Relaxed structures from a DFT study of Cl2 adsorbed on α-quartz SiO2(0001) with 9.7 geminal silanols per nm²

They can include metastable forms and reference structures, such as a clean host or a free molecule. Learned potentials proposed many of the starting structures, and made any amorphous part.

A slab (Cl2H28O84Si35), relaxed in r2SCAN+rVV10 with the first 56 atoms held:
149
Lattice="12.8783 0 0 -6.4392 11.153 0 0 0 26" pbc="T T F"
O 4.898 0.035 5
H 0.004 0.703 5.009
O 0.299 1.628 5
H 8.283 2.296 5.009
O 8.578 3.221 5
H 3.683 3.89 5.009
O 3.978 4.815 5
H -0.916 5.483 5.009
O -0.621 6.408 5
H 7.363 7.076 5.009
O 7.658 8.001 5
H 2.764 8.669 5.009
O 3.058 9.595 5
H -1.836 10.263 5.009
H 6.634 0.006 5.192
H 2.035 1.599 5.192
H 10.314 3.192 5.192
H 5.714 4.786 5.192
H 1.115 6.379 5.192
H -3.485 7.972 5.192
H 4.794 9.565 5.192
O 7.541 0.274 5.441
O 2.942 1.867 5.441
O -1.658 3.46 5.441
O 6.621 5.053 5.441
O 2.022 6.647 5.441
O -2.578 8.24 5.441
O 5.701 9.833 5.441
Si 4.106 0.968 6.098
Si -0.493 2.562 6.098
Si 7.786 4.155 6.098
Si 3.187 5.748 6.098
Si -1.413 7.341 6.098
Si 6.866 8.935 6.098
Si 2.267 10.528 6.098
O 9.677 0.513 6.697
O 5.077 2.107 6.697
O 0.478 3.7 6.697
O 8.757 5.293 6.697
O 4.157 6.887 6.697
O -0.442 8.48 6.697
O -5.042 10.073 6.697
O -0.869 1.538 7.291
O 7.41 3.131 7.291
O 2.81 4.724 7.291
O -1.789 6.317 7.291
O 6.49 7.911 7.291
O 1.891 9.504 7.291
O -2.709 11.097 7.291
Si 10.744 0.739 7.89
Si 6.144 2.333 7.89
Si 1.545 3.926 7.89
Si -3.054 5.519 7.89
Si 5.224 7.113 7.89
Si 0.625 8.706 7.89
Si -3.974 10.299 7.89
O 6.624 0.914 8.481
O 2.018 2.506 8.485
O 10.296 4.1 8.487
O 5.696 5.693 8.485
O 1.097 7.285 8.483
O -3.501 8.88 8.486
O 4.776 10.472 8.487
O 10.064 1.573 9.094
O 5.465 3.166 9.096
O 0.865 4.762 9.095
O 9.145 6.355 9.095
O 4.543 7.946 9.095
O -0.05 9.542 9.097
O -4.653 11.134 9.096
Si 1.747 1.476 9.699
Si 10.022 3.066 9.699
Si 5.425 4.661 9.698
Si 0.827 6.256 9.698
Si -3.772 7.849 9.7
Si 4.501 9.44 9.699
Si -0.087 11.038 9.696
O 4.897 0.1 10.363
O 0.293 1.685 10.372
O 8.568 3.272 10.371
O 3.973 4.869 10.373
O -0.623 6.469 10.378
O 7.655 8.062 10.377
O 3.048 9.647 10.373
O 7.491 0.122 10.82
O 2.888 1.712 10.82
O -1.717 3.3 10.822
O 6.567 4.898 10.818
O 1.972 6.496 10.815
O -2.631 8.085 10.821
O 5.641 9.674 10.822
Si 4.19 1.03 11.479
Si -0.414 2.625 11.483
Si 7.864 4.214 11.483
Si 3.267 5.812 11.482
Si -1.333 7.405 11.49
Si 6.941 8.997 11.486
Si 2.348 10.589 11.487
O 9.866 0.523 11.99
O 5.252 2.125 11.997
O 0.651 3.727 11.982
O 8.938 5.306 11.983
O 4.339 6.905 11.986
O -0.27 8.503 12.001
O -4.882 10.104 11.994
O 3.745 0.179 12.778
O -0.854 1.792 12.798
O 7.415 3.388 12.797
O 2.814 4.987 12.795
O -1.782 6.568 12.797
O 6.5 8.163 12.799
O 1.897 9.761 12.799
Si 10.777 0.882 13.284
Si 6.171 2.477 13.288
Si 1.564 4.079 13.275
Si -3.03 5.659 13.279
Si 5.249 7.258 13.283
Si 0.648 8.857 13.291
Si -3.937 10.426 13.271
O 6.923 1.225 13.982
O 2.307 2.823 13.973
O -2.288 4.408 13.988
O 5.988 6.007 13.993
O 1.392 7.604 13.994
O -3.205 9.161 13.957
O 5.082 10.788 13.998
H 6.509 0.367 14.205
H 1.897 1.961 14.172
H 10.181 3.54 14.178
H 5.578 5.14 14.187
H 0.981 6.738 14.187
H -3.62 8.298 14.159
H 4.67 9.921 14.186
O 1.606 0.166 14.318
H 8.895 1.582 14.279
O 9.849 1.777 14.291
H 4.305 3.16 14.322
O 5.254 3.373 14.304
H -0.312 4.775 14.283
O 0.642 4.97 14.291
H 7.967 6.355 14.281
O 8.921 6.55 14.29
H 3.371 7.962 14.284
O 4.325 8.157 14.291
H -1.219 9.565 14.315
O -0.264 9.753 14.311
H -5.788 11.125 14.333
Cl 3.78 0.663 16.217
Cl 5.463 1.033 17.224

A slab (Cl2H28O84Si35), relaxed in r2SCAN+rVV10 with the first 56 atoms held:
149
Lattice="12.8783 0 0 -6.4392 11.153 0 0 0 26" pbc="T T F"
O 4.898 0.035 5
H 0.004 0.703 5.009
O 0.299 1.628 5
H 8.283 2.296 5.009
O 8.578 3.221 5
H 3.683 3.89 5.009
O 3.978 4.815 5
H -0.916 5.483 5.009
O -0.621 6.408 5
H 7.363 7.076 5.009
O 7.658 8.001 5
H 2.764 8.669 5.009
O 3.058 9.595 5
H -1.836 10.263 5.009
H 6.634 0.006 5.192
H 2.035 1.599 5.192
H 10.314 3.192 5.192
H 5.714 4.786 5.192
H 1.115 6.379 5.192
H -3.485 7.972 5.192
H 4.794 9.565 5.192
O 7.541 0.274 5.441
O 2.942 1.867 5.441
O -1.658 3.46 5.441
O 6.621 5.053 5.441
O 2.022 6.647 5.441
O -2.578 8.24 5.441
O 5.701 9.833 5.441
Si 4.106 0.968 6.098
Si -0.493 2.562 6.098
Si 7.786 4.155 6.098
Si 3.187 5.748 6.098
Si -1.413 7.341 6.098
Si 6.866 8.935 6.098
Si 2.267 10.528 6.098
O 9.677 0.513 6.697
O 5.077 2.107 6.697
O 0.478 3.7 6.697
O 8.757 5.293 6.697
O 4.157 6.887 6.697
O -0.442 8.48 6.697
O -5.042 10.073 6.697
O -0.869 1.538 7.291
O 7.41 3.131 7.291
O 2.81 4.724 7.291
O -1.789 6.317 7.291
O 6.49 7.911 7.291
O 1.891 9.504 7.291
O -2.709 11.097 7.291
Si 10.744 0.739 7.89
Si 6.144 2.333 7.89
Si 1.545 3.926 7.89
Si -3.054 5.519 7.89
Si 5.224 7.113 7.89
Si 0.625 8.706 7.89
Si -3.974 10.299 7.89
O 6.616 0.912 8.483
O 2.018 2.507 8.486
O 10.298 4.1 8.488
O 5.701 5.693 8.483
O 1.097 7.285 8.483
O -3.506 8.879 8.489
O 4.778 10.471 8.481
O 10.066 1.573 9.096
O 5.467 3.167 9.096
O 0.866 4.76 9.095
O 9.145 6.355 9.095
O 4.547 7.947 9.096
O -0.054 9.541 9.095
O -4.652 11.135 9.095
Si 1.749 1.476 9.701
Si 10.027 3.067 9.701
Si 5.43 4.662 9.697
Si 0.827 6.255 9.697
Si -3.773 7.847 9.703
Si 4.509 9.442 9.697
Si -0.093 11.036 9.698
O 4.897 0.094 10.379
O 0.298 1.684 10.38
O 8.574 3.275 10.374
O 3.976 4.873 10.365
O -0.625 6.462 10.373
O 7.656 8.053 10.387
O 3.057 9.651 10.373
O 7.49 0.12 10.816
O 2.892 1.713 10.82
O -1.711 3.3 10.824
O 6.571 4.897 10.818
O 1.971 6.495 10.814
O -2.627 8.085 10.819
O 5.654 9.684 10.812
Si 4.189 1.034 11.489
Si -0.411 2.622 11.491
Si 7.869 4.216 11.485
Si 3.269 5.811 11.476
Si -1.329 7.404 11.484
Si 6.946 9.002 11.488
Si 2.349 10.594 11.48
O 9.857 0.537 11.984
O 5.255 2.131 11.997
O 0.652 3.721 11.999
O 8.941 5.31 11.986
O 4.339 6.909 11.98
O -0.257 8.498 11.987
O -4.862 10.095 11.994
O 3.741 0.201 12.8
O -0.859 1.785 12.802
O 7.423 3.385 12.797
O 2.824 4.978 12.785
O -1.777 6.574 12.797
O 6.481 8.187 12.805
O 1.904 9.764 12.795
Si 10.764 0.886 13.282
Si 6.173 2.482 13.288
Si 1.578 4.076 13.284
Si -3.027 5.668 13.281
Si 5.253 7.245 13.276
Si 0.657 8.853 13.279
Si -3.945 10.447 13.286
O 6.035 5.998 13.948
O 6.918 1.226 13.987
O 2.321 2.821 13.982
O -2.288 4.418 13.993
O 1.415 7.605 13.976
O -3.203 9.194 13.991
O 5.06 10.779 13.988
H 6.505 0.362 14.185
H 1.907 1.961 14.188
H 10.178 3.553 14.186
H 5.614 5.151 14.199
H 1.016 6.738 14.192
H 3.341 7.932 14.222
H -3.613 8.326 14.181
H 4.636 9.93 14.206
O 1.573 0.187 14.301
H 8.887 1.586 14.284
O 9.842 1.779 14.294
H 4.309 3.192 14.319
O 5.265 3.377 14.311
H -0.292 4.784 14.293
O 0.662 4.976 14.299
H 7.971 6.369 14.272
O 8.925 6.566 14.286
O 4.302 8.075 14.325
H -1.221 9.546 14.286
O -0.267 9.739 14.296
H -5.82 11.145 14.294
Cl 3.557 5.894 16.204
Cl 2.917 4.278 17.186

A slab (Cl2H28O84Si35), relaxed in r2SCAN+rVV10 with the first 56 atoms held:
149
Lattice="12.8783 0 0 -6.4392 11.153 0 0 0 26" pbc="T T F"
O 4.898 0.035 5
H 0.004 0.703 5.009
O 0.299 1.628 5
H 8.283 2.296 5.009
O 8.578 3.221 5
H 3.683 3.89 5.009
O 3.978 4.815 5
H -0.916 5.483 5.009
O -0.621 6.408 5
H 7.363 7.076 5.009
O 7.658 8.001 5
H 2.764 8.669 5.009
O 3.058 9.595 5
H -1.836 10.263 5.009
H 6.634 0.006 5.192
H 2.035 1.599 5.192
H 10.314 3.192 5.192
H 5.714 4.786 5.192
H 1.115 6.379 5.192
H -3.485 7.972 5.192
H 4.794 9.565 5.192
O 7.541 0.274 5.441
O 2.942 1.867 5.441
O -1.658 3.46 5.441
O 6.621 5.053 5.441
O 2.022 6.647 5.441
O -2.578 8.24 5.441
O 5.701 9.833 5.441
Si 4.106 0.968 6.098
Si -0.493 2.562 6.098
Si 7.786 4.155 6.098
Si 3.187 5.748 6.098
Si -1.413 7.341 6.098
Si 6.866 8.935 6.098
Si 2.267 10.528 6.098
O 9.677 0.513 6.697
O 5.077 2.107 6.697
O 0.478 3.7 6.697
O 8.757 5.293 6.697
O 4.157 6.887 6.697
O -0.442 8.48 6.697
O -5.042 10.073 6.697
O -0.869 1.538 7.291
O 7.41 3.131 7.291
O 2.81 4.724 7.291
O -1.789 6.317 7.291
O 6.49 7.911 7.291
O 1.891 9.504 7.291
O -2.709 11.097 7.291
Si 10.744 0.739 7.89
Si 6.144 2.333 7.89
Si 1.545 3.926 7.89
Si -3.054 5.519 7.89
Si 5.224 7.113 7.89
Si 0.625 8.706 7.89
Si -3.974 10.299 7.89
O 6.612 0.914 8.487
O 2.023 2.509 8.489
O 10.312 4.096 8.465
O 5.69 5.693 8.492
O 1.102 7.294 8.502
O -3.506 8.876 8.483
O 4.776 10.47 8.479
O 10.056 1.568 9.09
O 5.467 3.167 9.098
O 0.865 4.764 9.091
O 9.148 6.348 9.098
O 4.544 7.947 9.095
O -0.061 9.549 9.092
O -4.644 11.138 9.098
Si 1.754 1.479 9.705
Si 10.016 3.068 9.674
Si 5.417 4.66 9.705
Si 0.829 6.252 9.709
Si -3.774 7.844 9.697
Si 4.506 9.442 9.694
Si -0.093 11.04 9.706
O 8.554 3.3 10.314
O 4.911 0.117 10.412
O 0.295 1.689 10.37
O 3.963 4.855 10.38
O -0.629 6.459 10.374
O 7.646 8.042 10.364
O 3.057 9.648 10.375
O 7.499 0.125 10.815
O 2.89 1.72 10.832
O -1.741 3.291 10.813
O 6.552 4.896 10.834
O 1.965 6.471 10.841
O -2.632 8.085 10.815
O 5.653 9.685 10.805
Si 4.184 1.049 11.521
Si -0.432 2.627 11.469
Si 7.872 4.216 11.456
Si 3.256 5.773 11.509
Si -1.336 7.402 11.482
Si 6.946 8.994 11.469
Si 2.352 10.591 11.484
O 9.862 0.53 11.99
O 0.606 3.757 11.959
O 8.937 5.312 11.967
O 4.329 6.857 12.029
O -0.261 8.493 11.984
O -4.848 10.077 11.963
O 5.229 2.15 12.068
O 3.715 0.207 12.819
O -0.858 1.796 12.79
O 7.475 3.339 12.751
O 2.797 4.92 12.806
O -1.791 6.577 12.796
O 6.485 8.179 12.784
O 1.898 9.761 12.794
Si 10.777 0.885 13.281
Si 6.23 2.472 13.303
Si 1.5 4.074 13.273
Si -3.044 5.67 13.271
Si 5.257 7.259 13.296
Si 0.652 8.85 13.277
Si -3.967 10.434 13.278
O 6.932 1.192 13.994
O 2.096 2.766 14.008
O -2.304 4.42 13.986
O 6.039 6.045 14.022
O 1.392 7.606 13.994
O -3.222 9.19 13.993
O 5.083 10.783 13.981
H 1.692 1.875 14.086
H 6.519 0.318 14.155
H 10.167 3.553 14.18
H 5.677 5.154 14.216
H 0.98 6.735 14.176
H -3.628 8.318 14.177
H 4.671 9.916 14.177
O 1.505 0.152 14.269
H 8.908 1.564 14.308
O 9.859 1.773 14.302
H -0.342 4.821 14.296
O 0.611 5.021 14.267
H 7.948 6.374 14.267
O 8.905 6.565 14.274
H 3.377 7.965 14.292
O 4.331 8.162 14.299
H -1.231 9.556 14.276
O -0.277 9.751 14.281
H -5.883 11.076 14.257
O 5.475 3.452 14.37
H 4.678 3.153 14.832
Cl 3.045 2.907 16.404
Cl 3.983 2.984 18.184

A slab (Cl2H28O84Si35), relaxed in r2SCAN+rVV10 with the first 56 atoms held:
149
Lattice="12.8783 0 0 -6.4392 11.153 0 0 0 26" pbc="T T F"
O 4.898 0.035 5
H 0.004 0.703 5.009
O 0.299 1.628 5
H 8.283 2.296 5.009
O 8.578 3.221 5
H 3.683 3.89 5.009
O 3.978 4.815 5
H -0.916 5.483 5.009
O -0.621 6.408 5
H 7.363 7.076 5.009
O 7.658 8.001 5
H 2.764 8.669 5.009
O 3.058 9.595 5
H -1.836 10.263 5.009
H 6.634 0.006 5.192
H 2.035 1.599 5.192
H 10.314 3.192 5.192
H 5.714 4.786 5.192
H 1.115 6.379 5.192
H -3.485 7.972 5.192
H 4.794 9.565 5.192
O 7.541 0.274 5.441
O 2.942 1.867 5.441
O -1.658 3.46 5.441
O 6.621 5.053 5.441
O 2.022 6.647 5.441
O -2.578 8.24 5.441
O 5.701 9.833 5.441
Si 4.106 0.968 6.098
Si -0.493 2.562 6.098
Si 7.786 4.155 6.098
Si 3.187 5.748 6.098
Si -1.413 7.341 6.098
Si 6.866 8.935 6.098
Si 2.267 10.528 6.098
O 9.677 0.513 6.697
O 5.077 2.107 6.697
O 0.478 3.7 6.697
O 8.757 5.293 6.697
O 4.157 6.887 6.697
O -0.442 8.48 6.697
O -5.042 10.073 6.697
O -0.869 1.538 7.291
O 7.41 3.131 7.291
O 2.81 4.724 7.291
O -1.789 6.317 7.291
O 6.49 7.911 7.291
O 1.891 9.504 7.291
O -2.709 11.097 7.291
Si 10.744 0.739 7.89
Si 6.144 2.333 7.89
Si 1.545 3.926 7.89
Si -3.054 5.519 7.89
Si 5.224 7.113 7.89
Si 0.625 8.706 7.89
Si -3.974 10.299 7.89
O 6.617 0.914 8.486
O 2.016 2.506 8.486
O 10.304 4.1 8.481
O 5.697 5.693 8.485
O 1.097 7.287 8.488
O -3.502 8.878 8.484
O 4.777 10.472 8.483
O 10.068 1.575 9.096
O 5.466 3.168 9.095
O 0.865 4.76 9.095
O 9.145 6.352 9.096
O 4.545 7.948 9.095
O -0.054 9.542 9.095
O -4.654 11.133 9.095
Si 1.743 1.474 9.699
Si 10.033 3.071 9.696
Si 5.427 4.662 9.699
Si 0.824 6.253 9.7
Si -3.773 7.847 9.698
Si 4.507 9.443 9.699
Si -0.092 11.036 9.7
O 4.896 0.094 10.378
O 0.29 1.68 10.374
O 8.579 3.287 10.364
O 3.974 4.872 10.373
O -0.63 6.459 10.373
O 7.653 8.055 10.374
O 3.057 9.655 10.378
O 7.489 0.119 10.821
O 2.883 1.708 10.82
O -1.706 3.308 10.819
O 6.569 4.899 10.819
O 1.964 6.488 10.822
O -2.631 8.085 10.817
O 5.651 9.681 10.816
Si 4.182 1.031 11.486
Si -0.411 2.622 11.487
Si 7.87 4.218 11.48
Si 3.267 5.811 11.484
Si -1.334 7.401 11.483
Si 6.948 8.998 11.483
Si 2.347 10.592 11.49
O 9.85 0.536 12.001
O 5.239 2.137 11.994
O 0.667 3.71 11.99
O 8.931 5.314 11.998
O 4.332 6.912 11.984
O -0.26 8.494 11.984
O -4.859 10.091 11.987
O 3.74 0.198 12.799
O -0.862 1.795 12.8
O 7.425 3.367 12.779
O 2.826 4.979 12.799
O -1.783 6.577 12.798
O 6.496 8.172 12.796
O 1.898 9.755 12.798
Si 10.768 0.89 13.291
Si 6.183 2.461 13.271
Si 1.578 4.069 13.284
Si -3.027 5.665 13.287
Si 5.246 7.265 13.277
Si 0.65 8.846 13.28
Si -3.95 10.445 13.283
O 6.914 1.194 13.956
O 2.321 2.822 13.999
O -2.273 4.412 13.978
O 5.987 6.01 13.979
O 1.392 7.595 13.987
O -3.21 9.194 13.993
O 5.073 10.79 13.994
H 6.498 0.332 14.159
H 1.909 1.955 14.187
H 10.189 3.556 14.204
H 5.576 5.147 14.172
H 0.983 6.727 14.179
H -3.619 8.327 14.187
H 4.662 9.924 14.187
O 1.566 0.19 14.291
H 8.901 1.597 14.315
O 9.855 1.787 14.31
H 4.331 3.159 14.335
O 5.286 3.354 14.318
H -0.305 4.769 14.278
O 0.65 4.965 14.291
H 7.987 6.345 14.327
O 8.936 6.559 14.307
H 3.37 7.962 14.284
O 4.324 8.158 14.291
H -1.231 9.541 14.283
O -0.277 9.736 14.292
H -5.827 11.148 14.285
Cl 7.486 3.827 16.212
Cl 9.191 4.139 17.203
